Relaxed structures: Pnnm OsP2(010) on P3121 BeF2(10-10)

3 cells of OsP2(010) on 2 of BeF2(10-10), with [100] along [0001]; the film is strained by +4.9% and +0.1% in the plane and +0.6% along its normal. The learned potential PET-MAD placed the film on the substrate, for up to three pairs of terminations. DFT then relaxed up to 6 Å on each side of the interface, with the rest of the substrate held and the rest of the film rigid, and the same atoms of each slab alone.

The interface (30 Be, 60 F, 24 Os and 48 P atoms), relaxed in r2SCAN+rVV10:
162
Lattice="0 5.0933 0 -9.2256 0 0 0 0 57.6" pbc="T T F"
F -5.277 0.493 7.215
F -0.664 0.493 7.215
Be -4.707 1.45 8.068
Be -0.094 1.45 8.068
F -5.302 2.797 8.398
F -0.689 2.797 8.398
F -8.145 1.13 8.985
F -3.532 1.13 8.985
F -7.257 3.918 9.539
F -2.644 3.918 9.539
Be -5.827 3.399 9.723
Be -1.214 3.399 9.723
Be -8.124 5.08 10.041
Be -3.511 5.08 10.041
F -4.952 4.565 10.235
F -0.339 4.565 10.235
F -5.798 2.254 10.776
F -1.186 2.254 10.776
F -7.595 0.557 11.369
F -2.982 0.557 11.369
Be -6.709 1.712 11.903
Be -2.096 1.712 11.903
F -7.622 2.866 12.391
F -3.009 2.866 12.391
F -5.837 1.166 13.054
F -1.224 1.166 13.054
F -4.993 3.927 13.541
F -0.38 3.927 13.541
Be -8.171 3.396 13.735
Be -3.558 3.396 13.735
Be -5.864 0 14.076
Be -1.252 0 14.076
F -7.3 4.562 14.27
F -2.687 4.562 14.27
F -8.143 2.229 14.757
F -3.531 2.229 14.757
F -5.315 0.531 15.416
F -0.702 0.531 15.416
Be -9.029 1.698 15.903
Be -4.416 1.698 15.903
F -5.315 2.864 16.39
F -0.702 2.864 16.39
F -8.143 1.166 17.049
F -3.531 1.166 17.049
F -7.3 3.927 17.536
F -2.687 3.927 17.536
Be -5.864 3.396 17.73
Be -1.252 3.396 17.73
Be -8.171 0 18.071
Be -3.558 0 18.071
F -4.993 4.562 18.265
F -0.38 4.562 18.265
F -5.837 2.229 18.752
F -1.224 2.229 18.752
F -7.621 0.531 19.411
F -3.008 0.531 19.411
Be -6.723 1.698 19.898
Be -2.11 1.698 19.898
F -7.621 2.864 20.385
F -3.008 2.864 20.385
F -5.837 1.166 21.044
F -1.224 1.166 21.044
F -5.005 3.941 21.447
F -0.398 3.868 21.386
Be -8.193 3.388 21.726
Be -3.579 3.422 21.711
Be -1.22 5.032 21.976
Be -5.863 5.081 22.031
F -7.306 4.561 22.232
F -2.67 4.57 22.229
F -3.654 2.342 22.81
F -8.22 2.326 22.873
F -0.491 0.333 23.264
F -5.258 0.493 23.348
Be -9.076 1.565 23.927
Be -4.521 1.729 23.933
F -1.04 2.433 24.394
F -5.605 2.708 24.475
F -3.521 1.273 25.058
F -8.206 1.083 25.167
F -3.008 3.891 25.313
Be -1.606 3.275 25.557
F -0.69 4.518 25.608
Be -5.932 3.456 25.807
F -5.235 4.84 25.782
Be -3.735 0.014 25.909
F -7.498 3.785 25.956
Be -8.539 4.949 26.059
F -1.549 2.579 26.892
F -5.282 2.693 26.951
P -3.271 0.37 28.19
P -6.37 0.37 28.293
P -0.033 0.363 28.266
Os -1.669 1.989 29.015
Os -4.823 2.014 29.065
Os -7.831 2.039 29.155
P -3.24 3.753 29.669
P -0.147 3.76 29.718
P -6.31 3.785 29.751
P -1.699 1.238 31.128
P -7.849 1.247 31.221
P -4.747 1.244 31.156
Os -6.297 4.628 31.934
Os -3.224 4.631 31.892
Os -0.164 4.63 31.913
P -1.698 2.932 32.641
P -4.758 2.941 32.654
P -7.843 2.958 32.675
P -6.302 0.384 34.094
P -3.227 0.384 34.094
P -0.151 0.384 34.094
Os -7.84 2.097 34.849
Os -4.765 2.097 34.849
Os -1.69 2.097 34.849
P -6.302 3.806 35.602
P -3.227 3.806 35.602
P -0.152 3.806 35.602
P -7.84 1.259 37.062
P -4.765 1.259 37.062
P -1.69 1.259 37.062
Os -6.302 4.643 37.814
Os -3.227 4.643 37.814
Os -0.152 4.643 37.814
P -7.839 2.932 38.568
P -4.764 2.932 38.568
P -1.689 2.932 38.568
P -6.302 0.384 40.026
P -3.227 0.384 40.026
P -0.151 0.384 40.026
Os -7.84 2.097 40.781
Os -4.765 2.097 40.781
Os -1.69 2.097 40.781
P -6.302 3.806 41.534
P -3.227 3.806 41.534
P -0.152 3.806 41.534
P -7.84 1.259 42.994
P -4.765 1.259 42.994
P -1.69 1.259 42.994
Os -6.302 4.643 43.746
Os -3.227 4.643 43.746
Os -0.152 4.643 43.746
P -7.839 2.932 44.5
P -4.764 2.932 44.5
P -1.689 2.932 44.5
P -6.297 0.409 45.967
P -3.222 0.409 45.967
P -0.146 0.409 45.967
Os -7.837 2.093 46.694
Os -4.762 2.093 46.694
Os -1.687 2.093 46.694
P -6.297 3.805 47.467
P -3.222 3.805 47.467
P -0.146 3.805 47.467
P -7.84 1.192 48.927
P -4.765 1.192 48.927
P -1.69 1.192 48.927
Os -6.305 4.563 49.555
Os -3.23 4.563 49.555
Os -0.155 4.563 49.555
P -7.84 2.936 50.341
P -4.765 2.936 50.341
P -1.69 2.936 50.341

The strained slab of Pnnm OsP2(010) alone (24 Os and 48 P atoms), relaxed in r2SCAN+rVV10:
72
Lattice="0 5.0933 0 -9.2256 0 0 0 0 35.84" pbc="T T F"
P -6.415 0.263 6.831
P -0.097 0.262 6.831
P -3.256 0.505 7.606
Os -7.869 1.945 7.772
Os -5.101 1.934 7.782
Os -1.411 1.934 7.782
P -3.256 3.459 8.216
P -6.415 3.743 8.37
P -0.098 3.743 8.37
P -7.869 1.211 9.847
P -4.867 1.236 9.875
P -1.645 1.236 9.875
Os -3.256 4.647 10.503
Os -6.35 4.601 10.597
Os -0.163 4.601 10.597
P -7.869 2.914 11.326
P -4.804 2.948 11.323
P -1.709 2.949 11.323
P -6.331 0.351 12.748
P -3.256 0.351 12.748
P -0.181 0.351 12.748
Os -7.869 2.063 13.503
Os -4.794 2.063 13.503
Os -1.719 2.063 13.503
P -6.331 3.773 14.256
P -3.256 3.773 14.256
P -0.181 3.773 14.256
P -7.87 1.226 15.716
P -4.794 1.226 15.716
P -1.719 1.226 15.716
Os -6.332 4.61 16.468
Os -3.256 4.61 16.468
Os -0.181 4.61 16.468
P -7.869 2.898 17.222
P -4.793 2.898 17.222
P -1.718 2.898 17.222
P -6.331 0.351 18.68
P -3.256 0.351 18.68
P -0.181 0.351 18.68
Os -7.869 2.063 19.435
Os -4.794 2.063 19.435
Os -1.719 2.063 19.435
P -6.331 3.773 20.188
P -3.256 3.773 20.188
P -0.181 3.773 20.188
P -7.87 1.226 21.648
P -4.794 1.226 21.648
P -1.719 1.226 21.648
Os -6.332 4.61 22.4
Os -3.256 4.61 22.4
Os -0.181 4.61 22.4
P -7.869 2.898 23.154
P -4.793 2.898 23.154
P -1.718 2.898 23.154
P -6.326 0.376 24.621
P -3.251 0.376 24.621
P -0.176 0.376 24.621
Os -7.867 2.06 25.348
Os -4.791 2.06 25.348
Os -1.716 2.06 25.348
P -6.326 3.772 26.121
P -3.251 3.772 26.121
P -0.176 3.772 26.121
P -7.87 1.159 27.581
P -4.794 1.159 27.581
P -1.719 1.159 27.581
Os -6.335 4.53 28.209
Os -3.259 4.53 28.209
Os -0.184 4.53 28.209
P -7.87 2.902 28.995
P -4.794 2.902 28.995
P -1.719 2.902 28.995

The interface (30 Be, 60 F, 24 Os and 48 P atoms), relaxed in r2SCAN+rVV10:
162
Lattice="0 5.0933 0 -9.2256 0 0 0 0 56" pbc="T T F"
F -8.083 1.489 6.542
F -3.471 1.489 6.542
F -6.981 4.191 6.693
F -2.368 4.191 6.693
Be -7.955 0.248 7.263
Be -3.342 0.248 7.263
Be -5.816 3.613 7.391
Be -1.203 3.613 7.391
F -4.667 4.516 7.514
F -0.054 4.516 7.514
F -5.814 2.386 8.228
F -1.202 2.386 8.228
F -7.404 0.474 8.746
F -2.792 0.474 8.746
Be -6.707 1.706 9.318
Be -2.094 1.706 9.318
F -7.666 2.815 9.811
F -3.054 2.815 9.811
F -5.822 1.204 10.485
F -1.209 1.204 10.485
F -4.992 3.95 10.941
F -0.379 3.95 10.941
Be -8.176 3.393 11.15
Be -3.563 3.393 11.15
Be -5.865 0.018 11.487
Be -1.253 0.018 11.487
F -7.3 4.562 11.686
F -2.687 4.562 11.686
F -8.143 2.229 12.173
F -3.531 2.229 12.173
F -5.315 0.531 12.832
F -0.702 0.531 12.832
Be -9.029 1.698 13.319
Be -4.416 1.698 13.319
F -5.315 2.864 13.806
F -0.702 2.864 13.806
F -8.143 1.166 14.465
F -3.531 1.166 14.465
F -7.3 3.927 14.952
F -2.687 3.927 14.952
Be -5.864 3.396 15.146
Be -1.252 3.396 15.146
Be -8.171 0 15.487
Be -3.558 0 15.487
F -4.993 4.562 15.681
F -0.38 4.562 15.681
F -5.837 2.229 16.168
F -1.224 2.229 16.168
F -7.621 0.531 16.827
F -3.008 0.531 16.827
Be -6.723 1.698 17.314
Be -2.11 1.698 17.314
F -7.621 2.864 17.801
F -3.008 2.864 17.801
F -5.837 1.166 18.46
F -1.224 1.166 18.46
F -4.993 3.927 18.947
F -0.38 3.927 18.947
Be -8.171 3.396 19.141
Be -3.558 3.396 19.141
Be -5.864 0 19.482
Be -1.252 0 19.482
F -7.3 4.562 19.676
F -2.687 4.562 19.676
F -8.143 2.229 20.163
F -3.531 2.229 20.163
F -5.294 0.531 20.823
F -0.68 0.488 20.817
Be -8.948 1.6 21.293
Be -4.26 1.556 21.38
F -0.57 2.74 21.893
F -7.914 0.987 22.243
F -3.235 0.798 22.258
F -4.999 2.584 22.303
F -6.989 3.879 23.139
Be -0.954 3.288 23.272
F -2.444 3.683 23.268
Be -7.941 5.073 23.399
Be -5.578 3.357 23.527
Be -3.221 5.003 23.53
F -0.147 4.552 23.599
F -4.677 4.577 23.873
F -0.632 2.187 24.311
F -7.541 0.763 24.643
F -2.547 0.711 24.666
F -5.73 2.474 24.824
Be -1.575 1.666 25.409
Be -6.966 1.843 25.549
F -7.901 2.926 26.065
F -2.188 2.858 26.119
P -3.729 0.444 27.335
P -0.657 0.475 27.295
P -6.698 0.526 27.413
Os -8.26 3.913 28.129
Os -5.205 3.921 28.219
Os -2.158 3.874 28.17
P -3.693 2.137 28.828
P -0.607 2.15 28.804
P -6.756 2.187 28.872
P -8.313 4.694 30.233
P -5.224 4.686 30.304
P -2.138 4.681 30.251
Os -6.763 1.303 31.032
Os -3.678 1.294 31.029
Os -0.603 1.295 31.008
P -8.302 2.995 31.75
P -5.218 2.972 31.774
P -2.142 2.988 31.757
P -6.756 0.445 33.202
P -3.681 0.445 33.202
P -0.606 0.445 33.202
Os -8.294 3.826 33.957
Os -5.219 3.826 33.957
Os -2.144 3.826 33.957
P -6.756 2.117 34.71
P -3.681 2.117 34.71
P -0.606 2.117 34.71
P -8.295 4.664 36.17
P -5.22 4.664 36.17
P -2.144 4.664 36.17
Os -6.757 1.28 36.922
Os -3.682 1.28 36.922
Os -0.606 1.28 36.922
P -8.294 2.991 37.676
P -5.219 2.991 37.676
P -2.143 2.991 37.676
P -6.756 0.445 39.135
P -3.681 0.445 39.135
P -0.606 0.445 39.135
Os -8.294 3.826 39.889
Os -5.219 3.826 39.889
Os -2.144 3.826 39.889
P -6.756 2.117 40.642
P -3.681 2.117 40.642
P -0.606 2.117 40.642
P -8.295 4.664 42.102
P -5.22 4.664 42.102
P -2.144 4.664 42.102
Os -6.757 1.28 42.854
Os -3.682 1.28 42.854
Os -0.606 1.28 42.854
P -8.294 2.991 43.608
P -5.219 2.991 43.608
P -2.143 2.991 43.608
P -6.751 0.42 45.075
P -3.676 0.42 45.075
P -0.601 0.42 45.075
Os -8.292 3.829 45.802
Os -5.216 3.829 45.802
Os -2.141 3.829 45.802
P -6.751 2.118 46.575
P -3.676 2.118 46.575
P -0.601 2.118 46.575
P -8.295 4.731 48.035
P -5.22 4.731 48.035
P -2.144 4.731 48.035
Os -6.76 1.359 48.663
Os -3.684 1.359 48.663
Os -0.609 1.359 48.663
P -8.295 2.987 49.449
P -5.22 2.987 49.449
P -2.144 2.987 49.449
